Relaxed crystal structures

Fe2Al2Ge (C2/m), relaxed in r2SCAN:
{"group": "C2/m", "cell": {"a": 6.842, "b": 4.2, "c": 4.997, "beta": 92.35}, "sites": [["Fe", "4i", 0.3435, 0, 0.873], ["Al", "4i", 0.3221, 0, 0.3694], ["Ge", "2a", 0, 0, 0]]}

HfAl2Ge2 (P-3m1), relaxed in r2SCAN:
{"group": "P-3m1", "cell": {"a": 4.244, "c": 5.981}, "sites": [["Hf", "1a", 0, 0, 0], ["Al", "2d", "1/3", "2/3", 0.6752], ["Ge", "2d", "1/3", "2/3", 0.2506]]}

TmAl2Ge2 (P-3m1), relaxed in r2SCAN:
{"group": "P-3m1", "cell": {"a": 4.223, "c": 6.526}, "sites": [["Tm", "1a", 0, 0, 0], ["Al", "2d", "1/3", "2/3", 0.6459], ["Ge", "2d", "1/3", "2/3", 0.2554]]}

ThAl2Ge2 (P-3m1), relaxed in r2SCAN:
{"group": "P-3m1", "cell": {"a": 4.297, "c": 6.809}, "sites": [["Th", "1a", 0, 0, 0], ["Al", "2d", "1/3", "2/3", 0.6471], ["Ge", "2d", "1/3", "2/3", 0.2727]]}

Cu2Al2Ge (P-3m1), relaxed in r2SCAN:
{"group": "P-3m1", "cell": {"a": 4.109, "c": 5.186}, "sites": [["Cu", "2d", "1/3", "2/3", 0.173], ["Al", "2d", "1/3", "2/3", 0.6465], ["Ge", "1a", 0, 0, 0]]}

TmAl2Ge2 (P63/mmc), relaxed in r2SCAN:
{"group": "P6_3/mmc", "cell": {"a": 4.186, "c": 13.291}, "sites": [["Tm", "2b", 0, 0, 0.25], ["Al", "4f", "1/3", "2/3", 0.9265], ["Ge", "4f", "1/3", "2/3", 0.1194]]}

TmAl2Ge2 (P4/nmm), relaxed in r2SCAN:
{"group": "P4/nmm", "origin": 2, "cell": {"a": 4.012, "c": 12.369}, "sites": [["Tm", "2c", 0.25, 0.25, 0.2086], ["Al", "2a", 0.75, 0.25, 0], ["Al", "2c", 0.25, 0.25, 0.6374], ["Ge", "2b", 0.75, 0.25, 0.5], ["Ge", "2c", 0.25, 0.25, 0.8375]]}
